Relaxed crystal structures

GeV2S7 (P-3m1), relaxed in r2SCAN+rVV10:
{"group": "P-3m1", "cell": {"a": 3.299, "c": 19.279}, "sites": [["Ge", "1a", 0, 0, 0], ["V", "2d", "1/3", "2/3", 0.3061], ["S", "1b", 0, 0, 0.5], ["S", "2c", 0, 0, 0.2328], ["S", "2c", 0, 0, 0.3803], ["S", "2d", "1/3", "2/3", 0.073]]}

GeV2S7 (P1), relaxed in r2SCAN+rVV10:
{"group": "P1", "cell": {"a": 6.387, "b": 6.399, "c": 12.573, "alpha": 86.33, "beta": 90.83, "gamma": 119.91}, "sites": [["V", "1a", 0.175, 0, 0], ["V", "1a", 0.6748, -0.0012, -0.0001], ["V", "1a", 0.1743, 0.5011, -0.0007], ["V", "1a", 0.6757, 0.5012, 0.0003], ["S", "1a", 0.3357, 0.3177, 0.1147], ["S", "1a", 0.8356, 0.3152, 0.1148], ["S", "1a", 0.3363, 0.8158, 0.1155], ["S", "1a", 0.8378, 0.8165, 0.1154], ["S", "1a", 0.5134, 0.1837, 0.8853], ["S", "1a", 1.0138, 0.1844, 0.8839], ["S", "1a", 0.5139, 0.6837, 0.8842], ["S", "1a", 1.013, 0.6846, 0.8838], ["Ge", "1a", 0.6615, 0.4153, 0.4457], ["Ge", "1a", 0.3298, 0.7544, 0.4467], ["S", "1a", 0.365, 0.0961, 0.3688], ["S", "1a", 0.0031, 0.4457, 0.3813], ["S", "1a", 0.6517, 0.7451, 0.3829], ["S", "1a", 0.6284, 0.36, 0.6239], ["S", "1a", 0.324, 0.7574, 0.6246], ["S", "1a", 0.6638, 0.0558, 0.6351]]}

GeV2S7 (P1), relaxed in r2SCAN+rVV10:
{"group": "P1", "cell": {"a": 6.113, "b": 6.212, "c": 6.181, "alpha": 100.46, "beta": 101.11, "gamma": 120.59}, "sites": [["V", "1a", 0.644, 0.289, 0], ["V", "1a", 0.3436, 0.7121, 0.0121], ["Ge", "1a", 0.1285, 0.1373, 0.3809], ["S", "1a", 0.4622, 0.1138, 0.2911], ["S", "1a", 0.0934, 0.4451, 0.2687], ["S", "1a", 0.7361, 0.7385, 0.2891], ["S", "1a", 0.2732, 0.3034, 0.7886], ["S", "1a", 0.8973, 0.5394, 0.8242], ["S", "1a", 0.6928, 0.9351, 0.8526], ["S", "1a", 0.3507, 0.8939, 0.7027]]}

GeV2S7 (P1), relaxed in r2SCAN+rVV10:
{"group": "P1", "cell": {"a": 6.301, "b": 6.313, "c": 12.741, "alpha": 92.8, "beta": 90.81, "gamma": 119.9}, "sites": [["V", "1a", 0.175, 0, 0], ["V", "1a", 0.6759, 0.0011, -0.0004], ["V", "1a", 0.1751, 0.5006, -0.0004], ["V", "1a", 0.6746, 0.5005, -0.0001], ["S", "1a", 0.5211, 0.1853, 0.117], ["S", "1a", 0.0221, 0.1848, 0.1163], ["S", "1a", 0.5205, 0.6864, 0.1164], ["S", "1a", 0.0188, 0.6833, 0.1164], ["S", "1a", 0.4958, 0.1495, 0.8834], ["S", "1a", -0.0028, 0.1502, 0.8824], ["S", "1a", 0.4967, 0.6499, 0.8827], ["S", "1a", -0.0043, 0.6495, 0.8825], ["Ge", "1a", 0.5769, 0.2508, 0.4491], ["Ge", "1a", 0.2452, 0.5885, 0.4472], ["S", "1a", 0.2613, -0.0902, 0.3728], ["S", "1a", -0.0935, 0.2529, 0.3844], ["S", "1a", 0.5651, 0.5667, 0.3847], ["S", "1a", 0.57, 0.249, 0.6249], ["S", "1a", 0.265, 0.6391, 0.6231], ["S", "1a", 0.6103, -0.0547, 0.6354]]}

GeV2S7 (P1), relaxed in r2SCAN+rVV10:
{"group": "P1", "cell": {"a": 6.383, "b": 5.542, "c": 12.602, "alpha": 93.56, "beta": 90.21, "gamma": 89.79}, "sites": [["V", "1a", 0.855, 0.842, 0], ["V", "1a", 0.3551, 0.8417, -0.0008], ["V", "1a", 0.1043, 0.3422, -0.0002], ["V", "1a", 0.6043, 0.3421, -0.0011], ["S", "1a", 0.8534, 0.1934, 0.1165], ["S", "1a", 0.3564, 0.1917, 0.1168], ["S", "1a", 0.1067, 0.6905, 0.1167], ["S", "1a", 0.6058, 0.6918, 0.1173], ["S", "1a", 0.8551, 0.1585, 0.8822], ["S", "1a", 0.3517, 0.1596, 0.8824], ["S", "1a", 0.1041, 0.6589, 0.8818], ["S", "1a", 0.605, 0.6574, 0.8821], ["Ge", "1a", -0.1023, 0.1717, 0.488], ["Ge", "1a", 0.3919, 0.132, 0.5289], ["S", "1a", 0.1356, 0.3705, 0.5917], ["S", "1a", 0.6116, 0.3659, 0.4438], ["S", "1a", 0.0613, 1.0513, 0.3386], ["S", "1a", 0.5689, 0.9823, 0.6615], ["S", "1a", 0.8172, 0.8416, 0.5727], ["S", "1a", 0.2681, 0.8341, 0.417]]}

GeV2S7 (P-1), relaxed in r2SCAN+rVV10:
{"group": "P-1", "cell": {"a": 6.3, "b": 6.315, "c": 49.538, "alpha": 88.48, "beta": 90.45, "gamma": 119.88}, "sites": [["Ge", "2i", 0.2317, 0.7684, 0.0742], ["Ge", "2i", 0.5631, 0.4286, 0.0746], ["S", "2i", 0.5371, 0.0924, 0.094], ["S", "2i", 0.8932, 0.7538, 0.0904], ["S", "2i", 0.2328, 0.4352, 0.0899], ["S", "2i", 0.2609, 0.8061, 0.029], ["S", "2i", 0.5734, 0.4149, 0.0296], ["S", "2i", 0.2293, 0.1153, 0.0251], ["Ge", "2i", 0.2309, 0.4052, 0.1736], ["Ge", "2i", 0.8998, 0.7445, 0.1735], ["S", "2i", 0.9244, 0.08, 0.1541], ["S", "2i", 0.5699, 0.4201, 0.1576], ["S", "2i", 0.229, 0.7377, 0.1578], ["S", "2i", 0.2016, 0.3677, 0.2188], ["S", "2i", 0.8957, 0.7586, 0.2187], ["S", "2i", 0.2394, 0.0616, 0.2221], ["S", "2i", 0.0942, 0.2166, 0.285], ["S", "2i", 0.5965, 0.2178, 0.2848], ["S", "2i", 0.0952, 0.7158, 0.2849], ["S", "2i", 0.595, 0.7169, 0.2847], ["V", "2i", 0.427, 0.3766, 0.3148], ["V", "2i", 0.9269, 0.3766, 0.3151], ["V", "2i", 0.4272, 0.8769, 0.3148], ["V", "2i", 0.9267, 0.8762, 0.3148], ["S", "2i", 0.0922, 0.2023, 0.3449], ["S", "2i", 0.5914, 0.2025, 0.3449], ["S", "2i", 0.0923, 0.7032, 0.3449], ["S", "2i", 0.5917, 0.7025, 0.3448], ["S", "2i", 0.422, 0.3554, 0.4083], ["S", "2i", 0.9219, 0.3553, 0.4083], ["S", "2i", 0.422, 0.8553, 0.4083], ["S", "2i", 0.9219, 0.8553, 0.4083], ["V", "2i", 0.0869, 0.1814, 0.4383], ["V", "2i", 0.5869, 0.1814, 0.4383], ["V", "2i", 0.0869, 0.6814, 0.4383], ["V", "2i", 0.5869, 0.6814, 0.4383], ["S", "2i", 0.4186, 0.3412, 0.4683], ["S", "2i", 0.9186, 0.3412, 0.4683], ["S", "2i", 0.4186, 0.8412, 0.4683], ["S", "2i", 0.9186, 0.8412, 0.4683]]}

GeV2S7 (P1), relaxed in r2SCAN+rVV10:
{"group": "P1", "cell": {"a": 6.345, "b": 6.33, "c": 35.414, "alpha": 86.38, "beta": 91.49, "gamma": 119.94}, "sites": [["V", "1a", 0.218, 0, 0], ["V", "1a", 0.718, 0, 0], ["V", "1a", 0.218, 0.5, 0], ["V", "1a", 0.718, 0.5, 0], ["S", "1a", 0.3831, 0.3177, 0.0419], ["S", "1a", 0.8831, 0.3178, 0.0419], ["S", "1a", 0.3831, 0.8177, 0.0419], ["S", "1a", 0.8831, 0.8178, 0.0419], ["S", "1a", 0.3866, 0.3491, 0.9581], ["S", "1a", 0.8866, 0.3491, 0.9581], ["S", "1a", 0.3866, 0.8491, 0.9581], ["S", "1a", 0.8866, 0.8491, 0.9581], ["V", "1a", 0.3773, 0.268, 0.1727], ["V", "1a", 0.8776, 0.269, 0.1727], ["V", "1a", 0.377, 0.7684, 0.1727], ["V", "1a", 0.8764, 0.7684, 0.1726], ["V", "1a", 0.391, 0.3976, 0.8274], ["V", "1a", 0.8914, 0.3972, 0.8273], ["V", "1a", 0.3915, 0.8977, 0.8274], ["V", "1a", 0.8911, 0.8976, 0.8274], ["S", "1a", 0.2117, -0.0496, 0.1307], ["S", "1a", 0.7119, -0.0488, 0.1307], ["S", "1a", 0.2124, 0.4507, 0.1307], ["S", "1a", 0.712, 0.4506, 0.1307], ["S", "1a", 0.2065, -0.0823, 0.2145], ["S", "1a", 0.7086, -0.0791, 0.2145], ["S", "1a", 0.2101, 0.4191, 0.2145], ["S", "1a", 0.7088, 0.4197, 0.2147], ["S", "1a", 0.2227, 0.0485, 0.8694], ["S", "1a", 0.7228, 0.0486, 0.8693], ["S", "1a", 0.2226, 0.5484, 0.8692], ["S", "1a", 0.7227, 0.5482, 0.8693], ["S", "1a", 0.2258, 0.0793, 0.7857], ["S", "1a", 0.7262, 0.0796, 0.7852], ["S", "1a", 0.2262, 0.5807, 0.7852], ["S", "1a", 0.7263, 0.5794, 0.7856], ["Ge", "1a", 0.6988, 0.021, 0.4131], ["Ge", "1a", 0.0646, 0.0022, 0.4618], ["Ge", "1a", 0.7169, 0.3822, 0.3344], ["Ge", "1a", 0.3862, 0.7213, 0.334], ["Ge", "1a", 0.0414, 0.6362, 0.5408], ["Ge", "1a", 0.3731, 0.2952, 0.5413], ["S", "1a", 0.0424, 0.0272, 0.3989], ["S", "1a", 0.7218, -0.003, 0.4759], ["S", "1a", 0.6996, 0.3664, 0.3969], ["S", "1a", 0.3616, 0.6889, 0.3965], ["S", "1a", 0.0609, 0.6557, 0.4783], ["S", "1a", 0.4043, 0.3302, 0.4788], ["S", "1a", 0.415, 0.0633, 0.3068], ["S", "1a", 0.0543, 0.409, 0.3106], ["S", "1a", 0.7064, 0.7113, 0.3105], ["S", "1a", 0.3417, -0.0472, 0.5692], ["S", "1a", 0.7028, 0.6053, 0.5653], ["S", "1a", 0.046, 0.3006, 0.5625], ["S", "1a", 0.4287, 0.4197, 0.7011], ["S", "1a", 0.2934, 0.533, 0.6556], ["S", "1a", 0.9212, 0.3087, 0.6625], ["S", "1a", 0.8705, -0.0247, 0.6477], ["S", "1a", 1.0054, 0.8615, 0.6932], ["S", "1a", 0.3777, 0.0856, 0.6865]]}

Ge2VS7 (C2/m), relaxed in r2SCAN+rVV10:
{"group": "C2/m", "cell": {"a": 6.386, "b": 11.045, "c": 12.329, "beta": 101}, "sites": [["V", "4g", 0, 0.13, 0], ["S", "8j", 0.7141, 0.2005, 0.1039], ["S", "4i", 0.295, 0, 0.071], ["S", "4i", 0.0615, 0, 0.1557], ["Ge", "8j", 0.7724, 0.1752, 0.2859], ["S", "4i", 0.6447, 0, 0.3424], ["S", "8j", 0.1131, 0.185, 0.3724]]}

GeV2S7 (P-1), relaxed in r2SCAN+rVV10:
{"group": "P-1", "cell": {"a": 7.411, "b": 6.725, "c": 9.921, "alpha": 90.43, "beta": 87.6, "gamma": 103.26}, "sites": [["V", "2i", 0.175, 0.1565, 0.0799], ["V", "2i", 0.1735, 0.6558, 0.0795], ["S", "2i", 0.9618, 0.8653, 0.1438], ["S", "2i", 0.9639, 0.3647, 0.1459], ["S", "2i", 0.3536, 0.1856, 0.2592], ["S", "2i", 0.3283, 0.7307, 0.2694], ["S", "2i", 0.3695, 0.9689, 0.9595], ["S", "2i", 0.3693, 0.4668, 0.9602], ["Ge", "2i", 0.4147, 0.478, 0.3679], ["S", "2i", 0.712, 0.5642, 0.4229]]}

GeV2S7 (P-1), relaxed in r2SCAN+rVV10:
{"group": "P-1", "cell": {"a": 6.706, "b": 8.478, "c": 13.105, "alpha": 91.78, "beta": 90.03, "gamma": 90.05}, "sites": [["Ge", "2i", 0.1241, 0.3762, 0.2223], ["Ge", "2i", 0.3743, 0.6183, 0.7693], ["V", "2i", 0.1157, 0.3399, 0.5855], ["V", "2i", 0.1417, 0.8855, 0.9353], ["V", "2i", 0.366, 0.658, 0.4149], ["V", "2i", 0.39, 0.1166, 0.0678], ["S", "2i", 0.1215, 0.421, 0.7742], ["S", "2i", 0.1223, 0.4523, 0.4122], ["S", "2i", 0.1239, 0.313, 0.0511], ["S", "2i", 0.1253, 0.9332, 0.1051], ["S", "2i", 0.1261, 0.8414, 0.3471], ["S", "2i", 0.1273, 0.8131, 0.7471], ["S", "2i", 0.1267, 0.8304, 0.5007], ["S", "2i", 0.3713, 0.5779, 0.2263], ["S", "2i", 0.3727, 0.5384, 0.5868], ["S", "2i", 0.3751, 0.1702, 0.6541], ["S", "2i", 0.3752, 0.6767, 0.9462], ["S", "2i", 0.3761, 0.1776, 0.5012], ["S", "2i", 0.3772, 0.0786, 0.8936], ["S", "2i", 0.377, 0.1878, 0.2533]]}
